Relaxed structures from a DFT study of these cases:
- MoO2Cl2 adsorbed on a full inhibitor layer of 3-hexyne (bound by hexyne → C6H9* + ½ H2; 3.2 per nm²) on bare Ru(0001)
- the reaction MoO2Cl2 → MoOCl2* + O* at a full inhibitor layer of 3-hexyne (bound by hexyne → C6H9* + ½ H2; 3.2 per nm²) on bare Ru(0001)
- the reaction MoO2Cl2 → MoO2Cl* + Cl* at a full inhibitor layer of 3-hexyne (bound by hexyne → C6H9* + ½ H2; 3.2 per nm²) on bare Ru(0001)
- MoO2Cl2 adsorbed on a full inhibitor layer of 3-hexyne (bound by hexyne → C6H9* + ½ H2; 3.2 per nm²), less one molecule per cell, on bare Ru(0001)
- the reaction MoO2Cl2 → MoOCl2* + O* at a full inhibitor layer of 3-hexyne (bound by hexyne → C6H9* + ½ H2; 3.2 per nm²), less one molecule per cell, on bare Ru(0001)
- the reaction MoO2Cl2 → MoO2Cl* + Cl* at a full inhibitor layer of 3-hexyne (bound by hexyne → C6H9* + ½ H2; 3.2 per nm²), less one molecule per cell, on bare Ru(0001)

They can include metastable forms and reference structures, such as a clean host or a free molecule. Learned potentials proposed many of the starting structures, and made any amorphous part.

A slab (C30Cl2H45MoO2Ru100), relaxed in r2SCAN+rVV10 with the first 50 atoms held:
180
Lattice="13.485 0 0 -6.7425 11.6784 0 0 0 27.5" pbc="T T F"
Ru 0 1.557 6
Ru 2.697 1.557 6
Ru 5.394 1.557 6
Ru 8.091 1.557 6
Ru 10.788 1.557 6
Ru -1.349 3.893 6
Ru 1.348 3.893 6
Ru 4.045 3.893 6
Ru 6.742 3.893 6
Ru 9.439 3.893 6
Ru -2.697 6.229 6
Ru 0 6.229 6
Ru 2.697 6.229 6
Ru 5.394 6.229 6
Ru 8.091 6.229 6
Ru -4.046 8.564 6
Ru -1.349 8.564 6
Ru 1.348 8.564 6
Ru 4.045 8.564 6
Ru 6.742 8.564 6
Ru -5.394 10.9 6
Ru -2.697 10.9 6
Ru 0 10.9 6
Ru 2.697 10.9 6
Ru 5.394 10.9 6
Ru 1.348 0.779 8.126
Ru 4.045 0.779 8.126
Ru 6.742 0.779 8.126
Ru 9.439 0.779 8.126
Ru 12.136 0.779 8.126
Ru 0 3.114 8.126
Ru 2.697 3.114 8.126
Ru 5.394 3.114 8.126
Ru 8.091 3.114 8.126
Ru 10.788 3.114 8.126
Ru -1.349 5.45 8.126
Ru 1.348 5.45 8.126
Ru 4.045 5.45 8.126
Ru 6.742 5.45 8.126
Ru 9.439 5.45 8.126
Ru -2.697 7.786 8.126
Ru 0 7.786 8.126
Ru 2.697 7.786 8.126
Ru 5.394 7.786 8.126
Ru 8.091 7.786 8.126
Ru -4.046 10.121 8.126
Ru -1.349 10.121 8.126
Ru 1.348 10.121 8.126
Ru 4.045 10.121 8.126
Ru 6.742 10.121 8.126
Ru -0.01 1.55 10.239
Ru 8.095 1.56 10.249
Ru 10.79 1.56 10.233
Ru -1.353 3.889 10.235
Ru 1.34 3.901 10.203
Ru 4.043 3.877 10.225
Ru 9.435 3.908 10.229
Ru 0.001 6.241 10.247
Ru 2.701 6.209 10.237
Ru -4.045 8.558 10.214
Ru -1.34 8.57 10.232
Ru 1.357 8.569 10.238
Ru 4.039 8.56 10.235
Ru -2.701 10.896 10.247
Ru 0.011 10.905 10.234
Ru 2.698 10.918 10.248
Ru 5.394 10.895 10.246
Ru 2.702 1.57 10.253
Ru 5.407 1.572 10.253
Ru 6.729 3.878 10.254
Ru -2.694 6.242 10.263
Ru 5.386 6.209 10.269
Ru 8.097 6.235 10.268
Ru 6.74 8.573 10.252
Ru -5.388 10.881 10.252
Ru 1.363 0.758 12.273
Ru 4.008 0.75 12.279
Ru 2.691 3.074 12.326
Ru 8.071 3.13 12.332
Ru 10.741 3.195 12.338
Ru 1.327 5.441 12.267
Ru -1.31 5.467 12.287
Ru 6.75 5.483 12.299
Ru 2.662 7.722 12.347
Ru -2.624 7.759 12.346
Ru 0.001 7.78 12.345
Ru 5.438 7.776 12.287
Ru -1.343 10.123 12.263
Ru 1.313 10.139 12.348
Ru 6.724 10.152 12.29
Ru 6.784 0.731 12.379
Ru 12.15 0.73 12.379
Ru 9.474 0.824 12.355
Ru 0.028 3.135 12.36
Ru 4.039 5.506 12.383
Ru 9.475 5.509 12.362
Ru 8.007 7.752 12.383
Ru -4.032 10.141 12.363
Ru 4.062 10.107 12.391
Ru 5.412 3.108 12.711
C -1.332 2.33 13.784
C -4.101 8.512 13.786
C 2.661 9.194 13.81
C 10.888 1.719 13.867
C -3.95 7.11 13.919
C 1.355 8.646 13.903
C 4.22 4.183 14.035
C 6.471 1.981 14.079
C 3.577 2.957 14.115
C 7.128 3.196 14.138
C -0.308 3.01 14.506
C -4.077 9.767 14.499
C 3.727 9.8 14.54
H 5.313 0.272 14.561
C 6.307 0.714 14.634
C 4.277 5.477 14.586
H -1.371 4.873 14.746
H 7.278 9.935 14.699
H 5.264 5.892 14.783
H 5.089 8.127 14.808
H -1.321 8.037 14.885
H 2.812 1.207 15.034
H 0.443 2.366 14.959
H -3.139 9.988 15.01
H 3.459 10.737 15.016
H 9.446 0.778 15.133
H 7.259 5.1 15.085
H -0.903 9.731 15.099
C 10.286 1.464 15.228
H 9.613 5.374 15.177
C -5.301 10.266 15.223
C 3.376 2.097 15.333
C -0.637 4.256 15.286
H 2.246 5.472 15.257
C 9.689 6.457 15.275
C 0.777 8.374 15.287
H -5.332 11.358 15.267
C 7.325 4.041 15.359
H 3.061 7.025 15.433
C 4.703 8.996 15.358
H 0.249 4.87 15.456
C 3.194 5.95 15.511
H 0.91 7.312 15.506
C -0.694 8.721 15.462
H 1.048 11.057 15.497
H 9.855 2.41 15.574
H -2.768 6.638 15.61
H 5.553 9.609 15.646
H 4.346 1.736 15.686
H 8.368 3.904 15.667
C 7.139 0.207 15.784
H 11.943 0.185 15.801
H 7.702 7.063 15.925
H 1.38 8.921 16.022
C 11.297 0.944 16.249
H 7.759 0.996 16.206
H 1.78 3.317 16.198
H 5.372 3.893 16.298
H -1.084 4.021 16.261
C 8.716 6.979 16.328
H 4.24 8.628 16.282
H -5.361 9.887 16.252
C 2.681 2.791 16.506
C 6.42 3.739 16.549
H -0.98 8.663 16.515
H 11.941 1.749 16.61
H 3.431 5.718 16.556
H -0.256 11.522 16.583
H -4.471 7.968 16.675
H 6.545 2.712 16.895
H 3.341 3.513 16.985
H 10.787 0.505 17.109
H 8.696 6.31 17.19
H 2.402 2.048 17.258
O 10.183 4.119 17.398
H 6.667 4.401 17.383
O 8.763 1.909 18.297
Mo 9.678 3.252 18.766
Cl 11.495 2.584 19.948
Cl 8.443 4.613 20.098

A slab (C30Cl2H45MoO2Ru100), relaxed in r2SCAN+rVV10 with the first 50 atoms held:
180
Lattice="13.485 0 0 -6.7425 11.6784 0 0 0 27.5" pbc="T T F"
Ru 0 1.557 6
Ru 2.697 1.557 6
Ru 5.394 1.557 6
Ru 8.091 1.557 6
Ru 10.788 1.557 6
Ru -1.349 3.893 6
Ru 1.348 3.893 6
Ru 4.045 3.893 6
Ru 6.742 3.893 6
Ru 9.439 3.893 6
Ru -2.697 6.229 6
Ru 0 6.229 6
Ru 2.697 6.229 6
Ru 5.394 6.229 6
Ru 8.091 6.229 6
Ru -4.046 8.564 6
Ru -1.349 8.564 6
Ru 1.348 8.564 6
Ru 4.045 8.564 6
Ru 6.742 8.564 6
Ru -5.394 10.9 6
Ru -2.697 10.9 6
Ru 0 10.9 6
Ru 2.697 10.9 6
Ru 5.394 10.9 6
Ru 1.348 0.779 8.126
Ru 4.045 0.779 8.126
Ru 6.742 0.779 8.126
Ru 9.439 0.779 8.126
Ru 12.136 0.779 8.126
Ru 0 3.114 8.126
Ru 2.697 3.114 8.126
Ru 5.394 3.114 8.126
Ru 8.091 3.114 8.126
Ru 10.788 3.114 8.126
Ru -1.349 5.45 8.126
Ru 1.348 5.45 8.126
Ru 4.045 5.45 8.126
Ru 6.742 5.45 8.126
Ru 9.439 5.45 8.126
Ru -2.697 7.786 8.126
Ru 0 7.786 8.126
Ru 2.697 7.786 8.126
Ru 5.394 7.786 8.126
Ru 8.091 7.786 8.126
Ru -4.046 10.121 8.126
Ru -1.349 10.121 8.126
Ru 1.348 10.121 8.126
Ru 4.045 10.121 8.126
Ru 6.742 10.121 8.126
Ru 8.09 1.562 10.245
Ru 1.34 3.895 10.198
Ru 4.038 3.875 10.219
Ru 6.731 3.877 10.248
Ru 9.443 3.902 10.226
Ru -2.694 6.229 10.239
Ru 0.004 6.242 10.245
Ru 2.702 6.203 10.223
Ru -4.048 8.561 10.212
Ru -1.333 8.569 10.233
Ru 1.358 8.571 10.231
Ru 4.044 8.561 10.229
Ru -5.39 10.879 10.242
Ru 0.015 10.904 10.242
Ru 2.698 10.922 10.248
Ru 5.392 10.909 10.242
Ru -0.017 1.56 10.265
Ru 2.703 1.569 10.267
Ru 5.403 1.571 10.258
Ru 10.796 1.562 10.254
Ru -1.341 3.88 10.252
Ru 5.387 6.212 10.268
Ru 8.104 6.244 10.277
Ru 6.743 8.567 10.256
Ru -2.711 10.897 10.257
Ru 1.374 0.735 12.295
Ru 4.009 0.752 12.289
Ru 9.445 0.803 12.326
Ru 2.675 3.085 12.328
Ru 8.072 3.141 12.311
Ru 1.324 5.427 12.259
Ru -1.299 5.456 12.286
Ru 6.755 5.481 12.293
Ru -2.578 7.736 12.32
Ru 2.663 7.718 12.325
Ru 0.009 7.783 12.343
Ru 5.435 7.766 12.287
Ru -1.335 10.134 12.258
Ru 6.736 10.126 12.286
Ru 6.781 0.729 12.393
Ru -0.003 3.132 12.353
Ru 10.767 3.238 12.372
Ru 4.036 5.499 12.368
Ru 9.467 5.517 12.36
Ru 8.032 7.755 12.387
Ru -4.016 10.126 12.368
Ru 1.328 10.141 12.357
Ru 4.052 10.09 12.371
Ru 12.132 0.777 12.476
Ru 5.408 3.1 12.694
C -3.88 8.473 13.765
C 2.726 9.136 13.809
C 10.863 1.828 13.886
C -1.37 2.458 13.931
C -3.956 7.065 13.912
C 1.396 8.657 13.912
C 4.178 4.164 14.007
C 6.469 2 14.084
C 3.553 2.932 14.115
C 7.103 3.231 14.098
Cl 6.813 11.55 14.31
H 5.117 7.907 14.532
C -3.638 9.686 14.489
C 3.849 9.672 14.506
H 5.304 0.301 14.565
C 6.3 0.736 14.648
C 4.219 5.46 14.56
H -2.576 9.891 14.612
H 8.95 1.326 14.657
H -0.65 4.995 14.738
H 0.561 2.749 14.801
H 5.198 5.864 14.795
H 6.946 5.192 14.893
H -1.237 8.059 14.902
C 9.966 1.475 15.037
C -0.498 2.855 15.107
C 4.888 8.792 15.149
H 3.65 10.57 15.08
H 2.606 1.373 15.201
C 7.226 4.188 15.239
H 9.809 5.361 15.153
H 2.164 5.504 15.175
C 9.744 6.442 15.277
H 3.014 7.045 15.307
C 0.858 8.339 15.304
H 5.817 9.337 15.305
H -0.797 9.718 15.288
C 3.348 2.153 15.383
C 3.117 5.974 15.436
H 10.263 0.52 15.468
H 8.282 4.291 15.468
H 0.987 7.27 15.479
C -0.599 8.677 15.538
H 1.044 11.085 15.529
H 4.276 1.63 15.64
C -0.714 4.296 15.589
H -2.749 6.754 15.625
H 9.93 3.523 15.711
H -5.41 9.695 15.742
C -4.394 10.087 15.723
C 7.104 0.209 15.815
H -4.444 11.165 15.841
H 7.696 6.862 15.893
H 1.489 8.855 16.039
C 9.932 2.525 16.14
H -1.682 4.436 16.065
H 4.554 8.415 16.125
H 7.693 0.995 16.28
H 5.412 3.666 16.279
H 0.055 4.576 16.312
C 8.696 6.806 16.329
H 1.973 3.485 16.431
C 6.463 3.821 16.499
H 3.317 5.791 16.498
C 2.938 3.002 16.586
H -0.873 8.516 16.585
H -3.864 9.705 16.605
H -0.314 11.491 16.577
Mo -0.477 1.494 16.849
H 9.055 2.407 16.777
H 10.784 2.478 16.822
H 3.661 3.785 16.789
H 8.907 7.771 16.781
H 6.844 2.9 16.942
O 1.093 0.92 17.049
H 8.682 6.059 17.127
H 6.544 4.613 17.247
Cl 4.91 11.399 17.387
H 2.86 2.373 17.471
O -0.735 2.631 18.069

A slab (C30Cl2H45MoO2Ru100), relaxed in r2SCAN+rVV10 with the first 50 atoms held:
180
Lattice="13.485 0 0 -6.7425 11.6784 0 0 0 27.5" pbc="T T F"
Ru 0 1.557 6
Ru 2.697 1.557 6
Ru 5.394 1.557 6
Ru 8.091 1.557 6
Ru 10.788 1.557 6
Ru -1.349 3.893 6
Ru 1.348 3.893 6
Ru 4.045 3.893 6
Ru 6.742 3.893 6
Ru 9.439 3.893 6
Ru -2.697 6.229 6
Ru 0 6.229 6
Ru 2.697 6.229 6
Ru 5.394 6.229 6
Ru 8.091 6.229 6
Ru -4.046 8.564 6
Ru -1.349 8.564 6
Ru 1.348 8.564 6
Ru 4.045 8.564 6
Ru 6.742 8.564 6
Ru -5.394 10.9 6
Ru -2.697 10.9 6
Ru 0 10.9 6
Ru 2.697 10.9 6
Ru 5.394 10.9 6
Ru 1.348 0.779 8.126
Ru 4.045 0.779 8.126
Ru 6.742 0.779 8.126
Ru 9.439 0.779 8.126
Ru 12.136 0.779 8.126
Ru 0 3.114 8.126
Ru 2.697 3.114 8.126
Ru 5.394 3.114 8.126
Ru 8.091 3.114 8.126
Ru 10.788 3.114 8.126
Ru -1.349 5.45 8.126
Ru 1.348 5.45 8.126
Ru 4.045 5.45 8.126
Ru 6.742 5.45 8.126
Ru 9.439 5.45 8.126
Ru -2.697 7.786 8.126
Ru 0 7.786 8.126
Ru 2.697 7.786 8.126
Ru 5.394 7.786 8.126
Ru 8.091 7.786 8.126
Ru -4.046 10.121 8.126
Ru -1.349 10.121 8.126
Ru 1.348 10.121 8.126
Ru 4.045 10.121 8.126
Ru 6.742 10.121 8.126
Ru -0.014 1.562 10.239
Ru 5.413 1.569 10.247
Ru 8.092 1.561 10.242
Ru 10.781 1.567 10.238
Ru -1.351 3.904 10.248
Ru 1.347 3.903 10.217
Ru 4.053 3.875 10.221
Ru -0.002 6.231 10.236
Ru 2.703 6.202 10.242
Ru -4.073 8.57 10.206
Ru -1.309 8.564 10.213
Ru 4.048 8.557 10.226
Ru 6.734 8.574 10.238
Ru -5.399 10.893 10.234
Ru -2.685 10.89 10.246
Ru 0.013 10.893 10.237
Ru 2.697 10.911 10.244
Ru 5.405 10.887 10.219
Ru 2.703 1.565 10.254
Ru 6.726 3.877 10.265
Ru 9.445 3.914 10.26
Ru -2.702 6.22 10.257
Ru 5.387 6.208 10.268
Ru 8.102 6.229 10.271
Ru 1.356 8.558 10.256
Ru 12.105 0.748 12.342
Ru 1.365 0.752 12.264
Ru 4.013 0.75 12.268
Ru 9.44 0.79 12.308
Ru 2.718 3.077 12.313
Ru 8.07 3.105 12.347
Ru 10.777 3.146 12.347
Ru 1.335 5.418 12.315
Ru 6.752 5.477 12.297
Ru 2.708 7.744 12.335
Ru -2.697 7.818 12.29
Ru 5.437 7.77 12.279
Ru 8.065 7.764 12.348
Ru -1.321 10.085 12.283
Ru 6.752 10.125 12.273
Ru -4.042 10.151 12.336
Ru 6.746 0.712 12.361
Ru 0.05 3.067 12.361
Ru -1.396 5.425 12.438
Ru 4.035 5.492 12.38
Ru 9.433 5.478 12.441
Ru 1.343 10.126 12.362
Ru 4.095 10.109 12.359
Ru 0.077 7.764 12.514
Ru 5.438 3.106 12.705
O 0.008 6.06 13.691
O -1.425 8.369 13.747
C 2.77 9.263 13.834
C 11.011 1.887 13.944
C -1.102 1.982 13.946
C -4.025 8.321 13.92
C 4.228 4.162 14.024
C 1.526 8.662 14.004
C 6.432 1.911 14.076
C 3.613 2.926 14.107
C 7.19 3.056 14.198
C 8.816 7.056 14.299
H 5.029 0.363 14.418
C -3.939 9.685 14.434
C 6.086 0.628 14.504
H 0.872 1.631 14.525
C 0.112 2.421 14.493
Mo -2.605 6.738 14.512
C 3.887 9.849 14.5
C 4.266 5.447 14.59
H 5.143 8.101 14.675
H 9.424 0.703 14.758
H 5.24 5.887 14.772
H -2.936 9.917 14.799
H 7.488 10.194 14.858
H 3.687 10.793 14.988
H 3.486 1.058 15.146
C 10.113 1.505 15.079
H 6.992 6.289 15.082
H 9.462 2.36 15.246
H 2.214 5.522 15.216
C 4.878 9.004 15.242
H 8.079 4.625 15.297
H 7.208 7.993 15.271
C -5.011 10.252 15.331
C 3.383 2.126 15.356
C 7.726 7.04 15.367
H 0.857 7.252 15.44
C 0.955 8.338 15.369
H -0.081 8.67 15.372
H 5.791 9.568 15.427
C 7.326 3.863 15.461
H -0.472 4.255 15.457
C 3.185 5.917 15.513
H 3.123 6.999 15.485
H -0.186 10.488 15.497
H -4.817 11.308 15.527
H 7.822 0.034 15.645
H 2.329 2.245 15.608
C 0.226 3.436 15.596
H 1.23 3.854 15.627
H 6.373 4.377 15.617
C 0.004 11.55 15.613
Cl 10.588 4.708 15.655
H 11.625 0.39 16.184
H 4.493 8.676 16.215
H -5.053 9.735 16.298
C 10.842 1.131 16.363
H 5.272 2.378 16.392
H 1.969 9.923 16.487
H 6.325 0.169 16.581
C 4.21 2.515 16.573
H 0.023 2.975 16.57
H 3.385 5.623 16.551
Cl -2.053 7.663 16.633
C 1.66 8.885 16.605
H 7.335 2.07 16.74
H 11.313 2.021 16.784
C 7.668 3.106 16.756
H 4.046 3.559 16.843
C 8.105 6.841 16.831
H 8.74 3.113 16.946
H 2.54 8.306 16.879
H 8.634 5.905 17.001
H 10.146 0.731 17.104
H 8.751 7.643 17.187
H 3.929 1.899 17.429
H 7.191 6.841 17.433
H 0.963 8.834 17.445
H 7.188 3.595 17.606

A slab (C30Cl2H45MoO2Ru100), relaxed in r2SCAN+rVV10 with the first 50 atoms held:
180
Lattice="13.485 0 0 -6.7425 11.6784 0 0 0 27.5" pbc="T T F"
Ru 0 1.557 6
Ru 2.697 1.557 6
Ru 5.394 1.557 6
Ru 8.091 1.557 6
Ru 10.788 1.557 6
Ru -1.349 3.893 6
Ru 1.348 3.893 6
Ru 4.045 3.893 6
Ru 6.742 3.893 6
Ru 9.439 3.893 6
Ru -2.697 6.229 6
Ru 0 6.229 6
Ru 2.697 6.229 6
Ru 5.394 6.229 6
Ru 8.091 6.229 6
Ru -4.046 8.564 6
Ru -1.349 8.564 6
Ru 1.348 8.564 6
Ru 4.045 8.564 6
Ru 6.742 8.564 6
Ru -5.394 10.9 6
Ru -2.697 10.9 6
Ru 0 10.9 6
Ru 2.697 10.9 6
Ru 5.394 10.9 6
Ru 1.348 0.779 8.126
Ru 4.045 0.779 8.126
Ru 6.742 0.779 8.126
Ru 9.439 0.779 8.126
Ru 12.136 0.779 8.126
Ru 0 3.114 8.126
Ru 2.697 3.114 8.126
Ru 5.394 3.114 8.126
Ru 8.091 3.114 8.126
Ru 10.788 3.114 8.126
Ru -1.349 5.45 8.126
Ru 1.348 5.45 8.126
Ru 4.045 5.45 8.126
Ru 6.742 5.45 8.126
Ru 9.439 5.45 8.126
Ru -2.697 7.786 8.126
Ru 0 7.786 8.126
Ru 2.697 7.786 8.126
Ru 5.394 7.786 8.126
Ru 8.091 7.786 8.126
Ru -4.046 10.121 8.126
Ru -1.349 10.121 8.126
Ru 1.348 10.121 8.126
Ru 4.045 10.121 8.126
Ru 6.742 10.121 8.126
Ru -0.013 1.561 10.239
Ru 5.411 1.568 10.241
Ru 8.093 1.566 10.241
Ru 10.778 1.568 10.239
Ru -1.352 3.903 10.247
Ru 1.351 3.9 10.223
Ru 4.052 3.873 10.229
Ru -0.001 6.229 10.236
Ru 2.701 6.203 10.241
Ru -4.073 8.569 10.205
Ru -1.308 8.562 10.212
Ru 4.049 8.559 10.224
Ru 6.735 8.575 10.239
Ru -5.398 10.895 10.236
Ru -2.686 10.888 10.244
Ru 0.015 10.891 10.229
Ru 2.698 10.912 10.244
Ru 5.406 10.888 10.22
Ru 2.704 1.564 10.261
Ru 6.724 3.875 10.272
Ru 9.443 3.912 10.265
Ru -2.702 6.217 10.257
Ru 5.388 6.209 10.265
Ru 8.104 6.226 10.27
Ru 1.357 8.557 10.253
Ru 4.017 0.748 12.269
Ru 6.743 0.715 12.343
Ru 12.088 0.747 12.338
Ru 1.364 0.753 12.271
Ru 9.436 0.795 12.31
Ru 2.712 3.079 12.338
Ru 1.339 5.417 12.318
Ru 6.754 5.479 12.295
Ru 2.708 7.747 12.333
Ru -2.692 7.814 12.288
Ru 5.439 7.771 12.277
Ru 8.067 7.765 12.341
Ru -4.042 10.144 12.336
Ru -1.319 10.081 12.274
Ru 6.754 10.126 12.275
Ru 0.048 3.062 12.355
Ru 8.056 3.101 12.365
Ru 10.772 3.139 12.352
Ru -1.391 5.421 12.437
Ru 4.038 5.503 12.373
Ru 1.342 10.127 12.358
Ru 4.093 10.114 12.358
Ru 9.438 5.483 12.456
Ru 0.081 7.763 12.51
Ru 5.423 3.124 12.707
O 0.011 6.058 13.691
O -1.421 8.362 13.746
C 2.767 9.274 13.832
C -1.12 1.983 13.937
C -4.021 8.285 13.918
C 6.353 1.86 14.048
C 10.993 1.885 13.963
C 4.254 4.226 14.04
C 1.529 8.66 14.002
C 3.574 3.028 14.165
C 7.128 2.989 14.21
H 4.897 0.325 14.304
C 8.843 6.997 14.272
C 5.966 0.57 14.427
C -3.939 9.648 14.432
H 0.845 1.552 14.486
C 0.122 2.383 14.456
Mo -2.576 6.727 14.511
C 3.874 9.881 14.499
C 4.341 5.518 14.578
H 5.33 5.944 14.715
H 5.156 8.161 14.7
H -2.936 9.881 14.794
H 9.39 0.78 14.867
H 7.497 10.184 14.85
H 7.113 6.069 15.045
H 3.652 10.83 14.971
C 10.136 1.542 15.145
H 7.129 7.799 15.194
H 9.549 2.437 15.349
H 2.337 5.578 15.348
C 7.745 6.908 15.323
C 4.883 9.069 15.253
C -5.006 10.215 15.332
H 3.177 7.119 15.352
H 0.915 7.234 15.442
C 0.969 8.322 15.367
H -0.078 8.613 15.373
H 5.789 9.648 15.419
H -0.378 10.393 15.39
H 4.093 1.42 15.463
H 2.417 1.814 15.472
C 3.409 2.268 15.457
C 0.315 3.4 15.543
C 7.291 3.693 15.53
H 1.311 3.831 15.466
H -0.408 4.205 15.465
H 8.21 4.277 15.51
C 3.303 6.055 15.513
C -0.163 11.448 15.533
H 6.47 4.409 15.64
H -4.787 11.262 15.55
H 0.916 11.585 15.574
Cl 10.656 4.715 15.7
H 11.664 0.365 16.162
H 4.509 8.755 16.236
H -5.067 9.678 16.287
C 10.923 1.136 16.386
H 6.16 0.06 16.503
H 0.217 2.939 16.534
H 1.925 9.95 16.473
H 3.598 5.909 16.558
Cl -2.065 7.696 16.629
C 1.654 8.902 16.6
H 8.06 2.039 16.736
C 3.63 3.06 16.745
H 4.57 3.612 16.72
H 11.453 2.005 16.781
C 7.271 2.789 16.76
C 8.113 6.783 16.797
H 6.32 2.265 16.856
H 2.828 3.772 16.929
H 2.556 8.357 16.875
H 8.702 5.891 17.003
H 8.695 7.637 17.139
H 10.257 0.759 17.166
H 7.191 6.738 17.384
H 0.96 8.834 17.441
H 3.665 2.373 17.593
H 7.414 3.395 17.657

A slab (C24Cl2H36MoO2Ru100), relaxed in r2SCAN+rVV10 with the first 50 atoms held:
165
Lattice="13.485 0 0 -6.7425 11.6784 0 0 0 27.5" pbc="T T F"
Ru 0 1.557 6
Ru 2.697 1.557 6
Ru 5.394 1.557 6
Ru 8.091 1.557 6
Ru 10.788 1.557 6
Ru -1.349 3.893 6
Ru 1.348 3.893 6
Ru 4.045 3.893 6
Ru 6.742 3.893 6
Ru 9.439 3.893 6
Ru -2.697 6.229 6
Ru 0 6.229 6
Ru 2.697 6.229 6
Ru 5.394 6.229 6
Ru 8.091 6.229 6
Ru -4.046 8.564 6
Ru -1.349 8.564 6
Ru 1.348 8.564 6
Ru 4.045 8.564 6
Ru 6.742 8.564 6
Ru -5.394 10.9 6
Ru -2.697 10.9 6
Ru 0 10.9 6
Ru 2.697 10.9 6
Ru 5.394 10.9 6
Ru 1.348 0.779 8.126
Ru 4.045 0.779 8.126
Ru 6.742 0.779 8.126
Ru 9.439 0.779 8.126
Ru 12.136 0.779 8.126
Ru 0 3.114 8.126
Ru 2.697 3.114 8.126
Ru 5.394 3.114 8.126
Ru 8.091 3.114 8.126
Ru 10.788 3.114 8.126
Ru -1.349 5.45 8.126
Ru 1.348 5.45 8.126
Ru 4.045 5.45 8.126
Ru 6.742 5.45 8.126
Ru 9.439 5.45 8.126
Ru -2.697 7.786 8.126
Ru 0 7.786 8.126
Ru 2.697 7.786 8.126
Ru 5.394 7.786 8.126
Ru 8.091 7.786 8.126
Ru -4.046 10.121 8.126
Ru -1.349 10.121 8.126
Ru 1.348 10.121 8.126
Ru 4.045 10.121 8.126
Ru 6.742 10.121 8.126
Ru 10.788 1.555 10.231
Ru -1.355 3.891 10.238
Ru 1.343 3.897 10.236
Ru 4.044 3.88 10.223
Ru 6.751 3.901 10.236
Ru 9.436 3.906 10.226
Ru 2.709 6.208 10.239
Ru -4.046 8.56 10.215
Ru 1.352 8.564 10.233
Ru 4.034 8.559 10.24
Ru 6.732 8.57 10.245
Ru -2.704 10.893 10.234
Ru -0.003 10.915 10.246
Ru 5.389 10.896 10.245
Ru -0.012 1.549 10.252
Ru 2.69 1.559 10.256
Ru 5.391 1.559 10.262
Ru 8.098 1.563 10.252
Ru -2.692 6.236 10.259
Ru -0.001 6.243 10.257
Ru 5.382 6.222 10.253
Ru 8.101 6.239 10.261
Ru -1.334 8.576 10.25
Ru -5.382 10.89 10.256
Ru 2.697 10.915 10.255
Ru 1.353 0.748 12.295
Ru 6.806 0.773 12.3
Ru 8.062 3.145 12.286
Ru 10.735 3.197 12.337
Ru -1.315 5.463 12.296
Ru 1.326 5.452 12.275
Ru 6.756 5.452 12.29
Ru 2.678 7.715 12.348
Ru 5.421 7.767 12.293
Ru 6.72 10.139 12.288
Ru -1.341 10.18 12.284
Ru 12.141 0.733 12.386
Ru 4.056 0.83 12.367
Ru 9.433 0.821 12.37
Ru 0.012 3.134 12.379
Ru 2.615 3.067 12.361
Ru 5.496 3.068 12.36
Ru 4.052 5.453 12.376
Ru 9.448 5.505 12.372
Ru -2.606 7.755 12.366
Ru -0.016 7.794 12.364
Ru 8.007 7.762 12.352
Ru -4.033 10.14 12.366
Ru 4.071 10.09 12.4
Ru 1.305 10.178 12.36
C 12.124 2.278 13.815
C 4.069 3.763 13.751
C -4.053 8.464 13.756
C 2.645 9.244 13.804
C 10.825 1.724 13.871
C 4.059 2.342 13.889
C -4.05 7.043 13.901
C 1.367 8.64 13.857
C -0.366 2.998 14.538
C 4.065 4.984 14.508
C -4.03 9.699 14.495
C 3.751 9.739 14.552
H -1.396 4.897 14.737
H 4.898 7.904 14.748
H 7.325 9.908 14.747
H 1.938 5.202 14.774
H 0.422 2.402 14.995
H 5.021 5.247 14.964
H -3.076 9.931 14.971
H 3.586 10.69 15.045
H 9.323 0.778 15.101
H 7.419 5.543 15.126
H -0.14 7.669 15.065
H -0.604 10.142 15.109
H 3.826 0.672 15.227
H 6.253 1.288 15.229
C 10.156 1.483 15.217
C 0.674 8.393 15.189
C 4.132 1.722 15.271
C -0.758 4.221 15.327
C 2.867 5.353 15.339
H 9.886 5.476 15.304
C 9.377 6.443 15.294
C 4.629 8.797 15.334
C -5.231 10.156 15.279
H -5.219 11.241 15.421
H 9.683 2.43 15.506
H 2.913 6.401 15.636
H 0.117 4.781 15.657
H 7.387 7.203 15.734
H 5.546 9.29 15.655
C 7.938 6.261 15.772
C 0.127 9.686 15.787
H 11.754 0.191 15.943
C 5.536 1.824 15.86
H 3.407 2.234 15.915
H 5.863 2.865 15.917
H 1.397 7.937 15.874
H 0.925 10.416 15.94
H -3.564 7.106 15.978
H -1.33 3.946 16.224
H 2.801 4.739 16.248
H 4.114 8.445 16.239
C 11.126 1.01 16.299
H -5.279 9.683 16.269
H 11.8 1.811 16.604
H -0.359 9.492 16.745
H 7.918 5.883 16.797
H 5.56 1.393 16.863
H 10.585 0.667 17.182
O 1.219 1.953 17.244
O 6.805 11.257 18.085
Cl -3.416 11.344 18.219
Mo 1.3 0.691 18.37
Cl 1.123 1.524 20.468
